Relaxed surfaces of Sm2ScMnO6 (P-1)

Miller indices refer to the conventional cell with roughly a = 5.5 Å, b = 5.8 Å, c = 7.7 Å, alpha = 89.5°, beta = 89.7°, gamma = 86.5°. A slab's termination, or an adsorbate's site, needn't be the most stable one. Unless it was free, the lattice is the bulk crystal's, which may come from another functional.

A (112) slab with H added as an adsorbate (1 H, 12 Mn, 72 O, 12 Sc and 24 Sm atoms, net moment 1 μB), relaxed in r2SCAN+U with the first 40 atoms held:
121
Lattice="13.3759 0 0 4.9011 12.9432 0 0 0 23.4243" pbc="T T F"
O 5.913 2.011 6.724
O 14.166 3.307 6.685
O 15.05 8.484 6.72
O 9.929 9.778 6.686
O 10.662 4.918 6.794
O 5.268 6.314 6.791
O 6.426 11.393 6.794
O 14.406 12.783 6.79
O 7.779 5.5 7.175
O 16.919 11.975 7.172
Sm 5.797 4.17 7.54
Sm 14.938 10.642 7.538
Sc 4.575 0.833 7.621
Sc 13.715 7.306 7.617
Mn 11.023 0.573 7.66
Sm 7.744 0.932 7.66
Mn 2.219 3.84 7.667
Sc 9.112 4.075 7.713
Mn 6.788 7.044 7.662
Sm 3.506 7.405 7.659
Mn 11.359 10.31 7.668
Sc 4.877 10.548 7.711
Sm 1.208 0.454 7.845
O 2.901 1.991 7.753
Sm 12.349 3.729 7.81
O 15.174 5.78 7.765
Sm 10.349 6.923 7.847
O 12.039 8.462 7.753
Sm 8.11 10.197 7.81
O 10.937 12.251 7.77
O 10.017 2.2 8.059
O 5.791 8.677 8.055
O 12.58 1.432 8.539
O 8.347 7.901 8.541
O 7.489 3.226 8.746
O 12.508 5.841 8.685
O 16.633 9.694 8.738
O 8.27 12.312 8.686
O 3.834 4.273 8.781
O 12.974 10.742 8.778
O 9.591 5.108 9.307
O 5.443 11.551 9.358
O 5.119 1.452 9.478
O 14.499 3.467 9.476
O 6.115 6.106 9.475
O 14.254 7.912 9.497
O 10.241 9.99 9.459
O 15.271 12.546 9.47
O 7.669 0.595 9.941
O 3.421 7.074 9.935
Sm 14.57 5.653 10.214
Sm 10.358 12.15 10.212
Sm 12.329 8.976 10.345
O 1.593 0.786 10.434
Sc 13.322 2.087 10.435
Sm 3.211 2.505 10.362
Sc 9.078 8.63 10.442
Mn 6.629 2.14 10.455
Sc 4.503 5.371 10.473
Mn 11.208 5.353 10.499
O 10.687 7.414 10.47
Mn 15.767 8.598 10.472
O 7.434 9.946 10.502
Mn 6.973 11.84 10.454
Sc 13.651 11.825 10.464
Sm 10.043 1.748 10.581
O 11.722 3.298 10.639
Sm 5.814 8.24 10.577
Sm 7.81 5.078 10.686
Sm 16.953 11.515 10.729
O 5.57 3.656 10.999
O 14.746 10.128 11.025
O 8.132 2.831 11.446
O 12.186 0.724 11.476
O 2.886 4.666 11.49
O 7.917 7.271 11.466
O 3.901 9.272 11.48
O 12.04 11.099 11.476
O 8.478 12.141 11.585
O 12.819 5.596 11.752
O 5.779 1.035 12.199
O 5.195 6.476 12.152
O 14.926 7.522 12.247
O 14.349 12.874 12.165
O 9.925 4.899 12.34
O 5.655 11.349 12.266
O 14.122 2.82 12.368
O 9.793 9.356 12.408
O 3.265 2.074 12.891
Sm 12.096 3.611 13.04
Sm 10.057 7.064 13.033
O 12.325 8.476 12.959
Sm 0.918 0.538 13.097
O 10.302 2.221 13.123
Sm 7.795 10.308 13.083
Sc 4.158 0.192 13.23
O 7.207 4.955 13.163
Sc 13.398 6.657 13.224
O 6.132 8.734 13.224
O 16.401 11.45 13.244
Mn 11.044 0.434 13.253
Sm 5.534 3.313 13.272
Sc 8.684 3.459 13.292
Mn 2.27 3.707 13.304
Mn 6.823 6.884 13.26
Sm 14.675 9.841 13.298
Sc 4.463 9.893 13.33
Mn 11.366 10.164 13.296
Sm 7.474 0.099 13.396
Sm 3.274 6.579 13.429
O 10.394 11.722 13.786
O 14.672 5.25 13.897
O 7.493 12.31 14.147
O 12.466 1.189 14.167
O 7.365 2.251 14.216
O 3.796 4.429 14.158
O 8.285 7.388 14.227
O 16.494 8.733 14.246
O 12.894 10.887 14.16
O 11.729 5.761 14.356
H 11.803 5.784 15.316

A (112) slab with H added as an adsorbate (1 H, 12 Mn, 72 O, 12 Sc and 24 Sm atoms, net moment 1 μB), relaxed in r2SCAN+U with the first 40 atoms held:
121
Lattice="13.3759 0 0 4.9011 12.9432 0 0 0 23.4243" pbc="T T F"
O 5.913 2.011 6.724
O 14.166 3.307 6.685
O 15.05 8.484 6.72
O 9.929 9.778 6.686
O 10.662 4.918 6.794
O 5.268 6.314 6.791
O 6.426 11.393 6.794
O 14.406 12.783 6.79
O 7.779 5.5 7.175
O 16.919 11.975 7.172
Sm 5.797 4.17 7.54
Sm 14.938 10.642 7.538
Sc 4.575 0.833 7.621
Sc 13.715 7.306 7.617
Mn 11.023 0.573 7.66
Sm 7.744 0.932 7.66
Mn 2.219 3.84 7.667
Sc 9.112 4.075 7.713
Mn 6.788 7.044 7.662
Sm 3.506 7.405 7.659
Mn 11.359 10.31 7.668
Sc 4.877 10.548 7.711
Sm 1.208 0.454 7.845
O 2.901 1.991 7.753
Sm 12.349 3.729 7.81
O 15.174 5.78 7.765
Sm 10.349 6.923 7.847
O 12.039 8.462 7.753
Sm 8.11 10.197 7.81
O 10.937 12.251 7.77
O 10.017 2.2 8.059
O 5.791 8.677 8.055
O 12.58 1.432 8.539
O 8.347 7.901 8.541
O 7.489 3.226 8.746
O 12.508 5.841 8.685
O 16.633 9.694 8.738
O 8.27 12.312 8.686
O 3.834 4.273 8.781
O 12.974 10.742 8.778
O 9.675 5.076 9.372
O 5.465 11.538 9.364
O 5.015 1.39 9.476
O 14.482 3.485 9.468
O 6.12 6.121 9.477
O 14.255 7.929 9.473
O 10.275 9.943 9.478
O 15.313 12.54 9.468
O 7.752 0.523 9.882
O 3.419 7.103 9.932
Sm 14.579 5.676 10.195
Sm 10.386 12.144 10.159
Sm 3.216 2.501 10.333
O 1.558 0.812 10.423
O 10.711 7.284 10.428
Sm 12.357 8.971 10.351
Sc 13.676 11.837 10.438
Mn 6.995 11.861 10.445
Mn 6.636 2.147 10.481
Sc 13.31 2.14 10.458
O 11.681 3.468 10.526
Sc 4.493 5.396 10.473
Mn 11.199 5.375 10.467
Sc 9.082 8.603 10.461
Mn 15.773 8.619 10.461
O 7.476 9.945 10.513
Sm 10.037 1.763 10.569
Sm 5.816 8.26 10.585
Sm 7.773 5.071 10.724
Sm 16.969 11.551 10.737
O 14.738 10.123 11.012
O 5.54 3.798 11.088
O 12.132 0.809 11.469
O 2.86 4.7 11.475
O 7.908 7.262 11.465
O 3.909 9.299 11.471
O 12.056 11.153 11.5
O 8.253 2.873 11.579
O 12.71 5.68 11.579
O 8.508 12.182 11.561
O 9.458 0.01 12.164
O 5.185 6.51 12.178
O 14.892 7.544 12.22
O 9.928 4.948 12.283
O 5.673 11.378 12.26
O 5.835 1.174 12.383
O 14.059 2.846 12.369
O 9.817 9.327 12.376
O 3.224 2.081 12.856
O 12.346 8.531 12.879
Sm 0.952 0.552 13.103
Sm 12.11 3.833 13.107
Sm 10.076 7.061 13.135
Sm 7.826 10.329 13.072
Sc 4.173 0.228 13.214
Mn 2.222 3.705 13.249
O 7.243 4.982 13.241
Sc 13.28 6.676 13.227
O 6.149 8.777 13.197
O 16.373 11.437 13.182
Mn 11.08 0.444 13.285
O 10.405 2.308 13.307
Sm 5.502 3.415 13.261
Sc 8.829 3.571 13.276
Mn 6.819 6.931 13.285
Sm 14.678 9.804 13.276
Sc 4.465 9.916 13.321
Mn 11.363 10.16 13.266
Sm 7.511 0.019 13.359
Sm 3.215 6.583 13.384
O 10.389 11.709 13.745
O 14.58 5.219 13.766
O 3.74 4.438 14.135
O 7.531 12.327 14.145
O 11.741 5.842 14.165
O 16.501 8.732 14.222
O 12.892 10.882 14.156
O 12.525 0.945 14.259
O 8.256 7.458 14.264
O 7.431 2.258 14.476
H 7.535 2.363 15.427

A (112) slab with H added as an adsorbate (1 H, 12 Mn, 72 O, 12 Sc and 24 Sm atoms, net moment 1 μB), relaxed in r2SCAN+U with the first 40 atoms held:
121
Lattice="13.3759 0 0 4.9011 12.9432 0 0 0 23.4243" pbc="T T F"
O 5.913 2.011 6.724
O 14.166 3.307 6.685
O 15.05 8.484 6.72
O 9.929 9.778 6.686
O 10.662 4.918 6.794
O 5.268 6.314 6.791
O 6.426 11.393 6.794
O 14.406 12.783 6.79
O 7.779 5.5 7.175
O 16.919 11.975 7.172
Sm 5.797 4.17 7.54
Sm 14.938 10.642 7.538
Sc 4.575 0.833 7.621
Sc 13.715 7.306 7.617
Mn 11.023 0.573 7.66
Sm 7.744 0.932 7.66
Mn 2.219 3.84 7.667
Sc 9.112 4.075 7.713
Mn 6.788 7.044 7.662
Sm 3.506 7.405 7.659
Mn 11.359 10.31 7.668
Sc 4.877 10.548 7.711
Sm 1.208 0.454 7.845
O 2.901 1.991 7.753
Sm 12.349 3.729 7.81
O 15.174 5.78 7.765
Sm 10.349 6.923 7.847
O 12.039 8.462 7.753
Sm 8.11 10.197 7.81
O 10.937 12.251 7.77
O 10.017 2.2 8.059
O 5.791 8.677 8.055
O 12.58 1.432 8.539
O 8.347 7.901 8.541
O 7.489 3.226 8.746
O 12.508 5.841 8.685
O 16.633 9.694 8.738
O 8.27 12.312 8.686
O 3.834 4.273 8.781
O 12.974 10.742 8.778
O 14.492 3.481 9.445
O 9.677 5.081 9.35
O 5.435 11.535 9.375
O 5.101 1.441 9.506
O 6.104 6.114 9.455
O 14.257 7.921 9.475
O 10.26 9.94 9.47
O 15.273 12.571 9.488
O 7.628 0.603 9.932
O 3.419 7.082 9.931
Sm 14.562 5.664 10.207
Sm 10.352 12.115 10.182
Sm 3.172 2.507 10.341
Sm 12.349 8.954 10.348
O 1.559 0.802 10.387
Sc 13.293 2.139 10.431
O 10.7 7.28 10.433
Mn 6.612 2.135 10.471
O 11.675 3.444 10.467
Mn 11.188 5.34 10.49
Sc 4.494 5.387 10.451
Sc 9.073 8.598 10.466
Mn 15.765 8.611 10.459
O 7.46 9.952 10.507
Sc 13.649 11.84 10.468
Mn 6.956 11.853 10.462
Sm 10.043 1.753 10.647
Sm 5.805 8.265 10.577
Sm 7.787 5.093 10.671
Sm 16.942 11.558 10.789
O 5.577 3.674 10.991
O 14.72 10.123 11.014
O 7.868 7.271 11.441
O 12.159 0.812 11.507
O 8.093 2.834 11.511
O 2.9 4.665 11.47
O 3.896 9.274 11.467
O 12.021 11.115 11.48
O 12.704 5.632 11.573
O 8.485 12.181 11.57
O 14.259 12.933 12.11
O 14.165 2.866 12.237
O 9.761 4.998 12.157
O 5.176 6.463 12.152
O 14.87 7.496 12.214
O 5.835 1.138 12.339
O 5.654 11.386 12.289
O 9.791 9.315 12.378
O 3.244 2.058 12.863
O 12.315 8.481 12.886
Sm 0.99 0.617 13.103
Sm 10.061 7.034 13.113
Sm 7.799 10.327 13.074
Sc 4.183 0.199 13.227
O 10.318 2.405 13.184
Sm 5.488 3.389 13.239
Sc 8.78 3.611 13.215
Mn 2.246 3.687 13.246
O 7.173 4.969 13.233
Sc 13.234 6.598 13.228
O 6.142 8.753 13.171
O 16.368 11.338 13.207
Sm 12.238 3.618 13.28
Mn 6.798 6.91 13.266
Sm 14.677 9.753 13.283
Sc 4.449 9.88 13.329
Mn 11.351 10.127 13.266
Mn 11.171 0.468 13.406
Sm 3.203 6.557 13.374
Sm 12.42 12.94 13.372
O 10.388 11.683 13.744
O 14.581 5.173 13.774
O 3.753 4.416 14.14
O 11.694 5.75 14.142
O 12.886 10.845 14.144
O 12.744 1.518 14.248
O 8.239 7.415 14.249
O 16.504 8.669 14.232
O 7.539 12.325 14.16
O 7.381 2.262 14.444
H 7.493 2.394 15.391

A (112) slab with H added as an adsorbate (1 H, 12 Mn, 72 O, 12 Sc and 24 Sm atoms, net moment 1 μB), relaxed in r2SCAN+U with the first 40 atoms held:
121
Lattice="13.3759 0 0 4.9011 12.9432 0 0 0 23.4243" pbc="T T F"
O 5.913 2.011 6.724
O 14.166 3.307 6.685
O 15.05 8.484 6.72
O 9.929 9.778 6.686
O 10.662 4.918 6.794
O 5.268 6.314 6.791
O 6.426 11.393 6.794
O 14.406 12.783 6.79
O 7.779 5.5 7.175
O 16.919 11.975 7.172
Sm 5.797 4.17 7.54
Sm 14.938 10.642 7.538
Sc 4.575 0.833 7.621
Sc 13.715 7.306 7.617
Mn 11.023 0.573 7.66
Sm 7.744 0.932 7.66
Mn 2.219 3.84 7.667
Sc 9.112 4.075 7.713
Mn 6.788 7.044 7.662
Sm 3.506 7.405 7.659
Mn 11.359 10.31 7.668
Sc 4.877 10.548 7.711
Sm 1.208 0.454 7.845
O 2.901 1.991 7.753
Sm 12.349 3.729 7.81
O 15.174 5.78 7.765
Sm 10.349 6.923 7.847
O 12.039 8.462 7.753
Sm 8.11 10.197 7.81
O 10.937 12.251 7.77
O 10.017 2.2 8.059
O 5.791 8.677 8.055
O 12.58 1.432 8.539
O 8.347 7.901 8.541
O 7.489 3.226 8.746
O 12.508 5.841 8.685
O 16.633 9.694 8.738
O 8.27 12.312 8.686
O 3.834 4.273 8.781
O 12.974 10.742 8.778
O 9.68 5.074 9.359
O 5.447 11.56 9.355
O 5.114 1.451 9.469
O 14.496 3.469 9.477
O 6.11 6.093 9.46
O 14.25 7.92 9.476
O 10.267 9.952 9.494
O 15.255 12.565 9.465
O 7.654 0.6 9.935
O 3.425 7.076 9.923
Sm 14.582 5.667 10.21
Sm 10.358 12.143 10.206
O 1.568 0.802 10.444
Sm 3.209 2.49 10.361
O 10.7 7.282 10.432
Sm 12.345 8.967 10.382
Mn 6.618 2.138 10.459
Sc 13.311 2.134 10.468
O 11.683 3.458 10.506
Sc 4.495 5.365 10.457
Mn 11.191 5.372 10.464
Sc 9.057 8.603 10.472
Mn 15.758 8.601 10.453
O 7.422 9.933 10.487
Mn 6.973 11.843 10.457
Sc 13.645 11.841 10.472
Sm 10.042 1.769 10.579
Sm 5.787 8.231 10.57
Sm 7.789 5.062 10.709
Sm 16.942 11.544 10.719
O 5.588 3.672 10.983
O 14.718 10.127 10.996
O 7.857 7.245 11.438
O 12.125 0.794 11.451
O 8.125 2.798 11.473
O 2.888 4.635 11.469
O 3.879 9.286 11.456
O 12.043 11.144 11.531
O 12.7 5.663 11.569
O 8.492 12.112 11.587
O 5.154 6.449 12.148
O 14.328 12.929 12.14
O 5.732 1.097 12.173
O 9.865 4.899 12.24
O 14.915 7.489 12.177
O 5.631 11.358 12.239
O 14.026 2.838 12.388
O 9.672 9.255 12.356
O 3.198 2.059 12.888
O 12.461 8.555 12.912
Sm 0.909 0.538 13.114
Sm 12.028 3.817 13.083
O 7.193 4.958 13.141
Sm 10.009 7.018 13.12
Sm 7.736 10.272 13.053
O 16.355 11.42 13.148
O 10.33 2.273 13.199
Sc 13.262 6.667 13.216
O 6.078 8.723 13.18
Sc 4.145 0.195 13.257
Mn 11.028 0.416 13.264
Sm 5.484 3.357 13.262
Sc 8.675 3.468 13.308
Mn 2.204 3.689 13.282
Mn 6.77 6.875 13.253
Sm 14.676 9.763 13.251
Sc 4.43 9.909 13.302
Mn 11.27 10.23 13.272
Sm 7.449 0.233 13.372
Sm 3.207 6.549 13.397
O 14.595 5.231 13.766
O 10.485 11.953 13.951
O 11.708 5.821 14.129
O 7.476 12.271 14.128
O 12.462 0.941 14.243
O 7.315 2.314 14.224
O 3.725 4.419 14.158
O 16.452 8.726 14.199
O 8.195 7.368 14.26
O 13.213 11.122 14.467
H 12.972 11.035 15.395

A (112) slab with H added as an adsorbate (1 H, 12 Mn, 72 O, 12 Sc and 24 Sm atoms, net moment 1 μB), relaxed in r2SCAN+U with the first 40 atoms held:
121
Lattice="13.3759 0 0 4.9011 12.9432 0 0 0 23.4243" pbc="T T F"
O 5.913 2.011 6.724
O 14.166 3.307 6.685
O 15.05 8.484 6.72
O 9.929 9.778 6.686
O 10.662 4.918 6.794
O 5.268 6.314 6.791
O 6.426 11.393 6.794
O 14.406 12.783 6.79
O 7.779 5.5 7.175
O 16.919 11.975 7.172
Sm 5.797 4.17 7.54
Sm 14.938 10.642 7.538
Sc 4.575 0.833 7.621
Sc 13.715 7.306 7.617
Mn 11.023 0.573 7.66
Sm 7.744 0.932 7.66
Mn 2.219 3.84 7.667
Sc 9.112 4.075 7.713
Mn 6.788 7.044 7.662
Sm 3.506 7.405 7.659
Mn 11.359 10.31 7.668
Sc 4.877 10.548 7.711
Sm 1.208 0.454 7.845
O 2.901 1.991 7.753
Sm 12.349 3.729 7.81
O 15.174 5.78 7.765
Sm 10.349 6.923 7.847
O 12.039 8.462 7.753
Sm 8.11 10.197 7.81
O 10.937 12.251 7.77
O 10.017 2.2 8.059
O 5.791 8.677 8.055
O 12.58 1.432 8.539
O 8.347 7.901 8.541
O 7.489 3.226 8.746
O 12.508 5.841 8.685
O 16.633 9.694 8.738
O 8.27 12.312 8.686
O 3.834 4.273 8.781
O 12.974 10.742 8.778
O 9.677 5.077 9.365
O 5.443 11.551 9.353
O 5.121 1.449 9.473
O 14.487 3.48 9.461
O 6.138 6.107 9.493
O 14.254 7.925 9.474
O 10.256 9.936 9.482
O 15.261 12.562 9.469
O 7.659 0.592 9.928
O 3.407 7.075 9.914
Sm 14.59 5.666 10.195
Sm 10.35 12.139 10.205
Sm 3.209 2.5 10.342
Sm 12.346 8.962 10.344
O 1.557 0.817 10.401
Mn 6.627 2.132 10.46
Sc 13.313 2.135 10.451
O 11.688 3.458 10.492
Sc 4.503 5.375 10.478
Mn 11.2 5.356 10.456
O 10.696 7.271 10.455
Sc 9.06 8.608 10.477
Mn 15.768 8.606 10.464
O 7.447 9.933 10.515
Sc 13.646 11.835 10.464
Mn 6.95 11.853 10.454
Sm 10.045 1.763 10.573
Sm 5.798 8.231 10.612
Sm 16.948 11.542 10.73
Sm 7.803 5.067 10.767
O 5.586 3.659 11.01
O 14.73 10.131 11.003
O 12.13 0.797 11.448
O 8.139 2.795 11.447
O 2.875 4.633 11.45
O 3.901 9.293 11.469
O 12.029 11.099 11.465
O 12.705 5.663 11.577
O 7.926 7.264 11.558
O 8.458 12.173 11.557
O 5.091 6.501 12.108
O 5.765 1.028 12.191
O 14.896 7.532 12.208
O 5.63 11.413 12.222
O 14.312 12.918 12.157
O 9.894 4.885 12.258
O 14.049 2.847 12.368
O 9.782 9.307 12.388
O 3.224 2.065 12.857
O 12.304 8.479 12.867
Sm 10.174 7.007 13.042
Sm 0.898 0.566 13.11
Sm 12.048 3.789 13.084
Sm 7.792 10.357 13.067
Sc 4.135 0.209 13.211
O 10.358 2.259 13.15
O 7.223 4.842 13.178
Sc 13.314 6.642 13.222
O 16.35 11.447 13.187
Mn 11.03 0.432 13.262
Sm 5.521 3.297 13.282
Sc 8.668 3.385 13.314
Mn 2.239 3.697 13.258
Mn 6.815 6.88 13.344
O 6.136 8.865 13.297
Sm 14.66 9.814 13.276
Sc 4.447 9.924 13.332
Mn 11.335 10.142 13.266
Sm 7.447 0.055 13.391
Sm 3.229 6.58 13.401
O 10.34 11.685 13.748
O 14.622 5.225 13.769
O 3.761 4.421 14.13
O 11.748 5.809 14.142
O 12.861 10.851 14.144
O 7.479 12.341 14.144
O 12.459 1.013 14.235
O 7.354 2.187 14.228
O 16.474 8.738 14.226
O 8.503 7.536 14.515
H 8.488 7.418 15.466

A (112) slab (12 Mn, 72 O, 12 Sc and 24 Sm atoms), relaxed in r2SCAN+U with the first 40 atoms held:
120
Lattice="13.3759 0 0 4.9011 12.9432 0 0 0 23.4243" pbc="T T F"
O 5.913 2.011 6.724
O 14.166 3.307 6.685
O 15.05 8.484 6.72
O 9.929 9.778 6.686
O 10.662 4.918 6.794
O 5.268 6.314 6.791
O 6.426 11.393 6.794
O 14.406 12.783 6.79
O 7.779 5.5 7.175
O 16.919 11.975 7.172
Sm 5.797 4.17 7.54
Sm 14.938 10.642 7.538
Sc 4.575 0.833 7.621
Sc 13.715 7.306 7.617
Mn 11.023 0.573 7.66
Sm 7.744 0.932 7.66
Mn 2.219 3.84 7.667
Sc 9.112 4.075 7.713
Mn 6.788 7.044 7.662
Sm 3.506 7.405 7.659
Mn 11.359 10.31 7.668
Sc 4.877 10.548 7.711
Sm 1.208 0.454 7.845
O 2.901 1.991 7.753
Sm 12.349 3.729 7.81
O 15.174 5.78 7.765
Sm 10.349 6.923 7.847
O 12.039 8.462 7.753
Sm 8.11 10.197 7.81
O 10.937 12.251 7.77
O 10.017 2.2 8.059
O 5.791 8.677 8.055
O 12.58 1.432 8.539
O 8.347 7.901 8.541
O 7.489 3.226 8.746
O 12.508 5.841 8.685
O 16.633 9.694 8.738
O 8.27 12.312 8.686
O 3.834 4.273 8.781
O 12.974 10.742 8.778
O 9.678 5.074 9.359
O 5.441 11.546 9.358
O 5.114 1.449 9.476
O 14.491 3.473 9.473
O 6.117 6.095 9.471
O 14.255 7.922 9.473
O 10.256 9.943 9.475
O 15.256 12.565 9.469
O 7.659 0.603 9.932
O 3.421 7.075 9.93
Sm 14.579 5.667 10.205
Sm 10.342 12.137 10.207
O 1.555 0.805 10.427
Sm 3.202 2.494 10.352
O 10.695 7.275 10.429
Sm 12.341 8.963 10.351
Mn 6.617 2.131 10.469
Sc 13.306 2.132 10.462
O 11.681 3.457 10.504
Sc 4.501 5.367 10.467
Mn 11.188 5.365 10.467
Sc 9.069 8.602 10.464
Mn 15.758 8.602 10.467
O 7.445 9.929 10.504
Mn 6.951 11.838 10.465
Sc 13.639 11.837 10.465
Sm 10.032 1.769 10.58
Sm 5.797 8.242 10.58
Sm 7.797 5.066 10.724
Sm 16.936 11.539 10.725
O 5.578 3.66 11.005
O 14.72 10.132 11.003
O 12.12 0.791 11.452
O 8.12 2.812 11.461
O 2.882 4.641 11.462
O 7.882 7.262 11.453
O 3.885 9.285 11.46
O 12.023 11.109 11.461
O 12.699 5.658 11.573
O 8.46 12.132 11.573
O 5.748 1.04 12.196
O 9.865 4.895 12.243
O 5.165 6.464 12.154
O 14.885 7.512 12.194
O 5.63 11.367 12.243
O 14.305 12.932 12.153
O 14.037 2.835 12.381
O 9.798 9.305 12.384
O 3.214 2.058 12.875
O 12.351 8.528 12.875
Sm 0.896 0.537 13.114
Sm 12.035 3.803 13.086
Sm 10.034 7.007 13.116
Sm 7.797 10.279 13.084
Sc 4.126 0.185 13.22
O 10.335 2.272 13.174
O 7.201 4.957 13.168
Sc 13.264 6.655 13.221
O 6.1 8.745 13.178
O 16.344 11.431 13.17
Mn 11.021 0.427 13.261
Sm 5.497 3.331 13.277
Sc 8.664 3.432 13.314
Mn 2.214 3.691 13.269
Mn 6.783 6.897 13.262
Sm 14.636 9.804 13.275
Sc 4.428 9.903 13.313
Mn 11.352 10.161 13.269
Sm 7.444 0.094 13.393
Sm 3.205 6.566 13.393
O 14.594 5.229 13.758
O 10.356 11.7 13.756
O 3.732 4.423 14.14
O 11.714 5.809 14.136
O 12.87 10.893 14.14
O 7.476 12.285 14.136
O 12.453 0.978 14.235
O 7.329 2.251 14.213
O 8.216 7.436 14.239
O 16.467 8.724 14.211
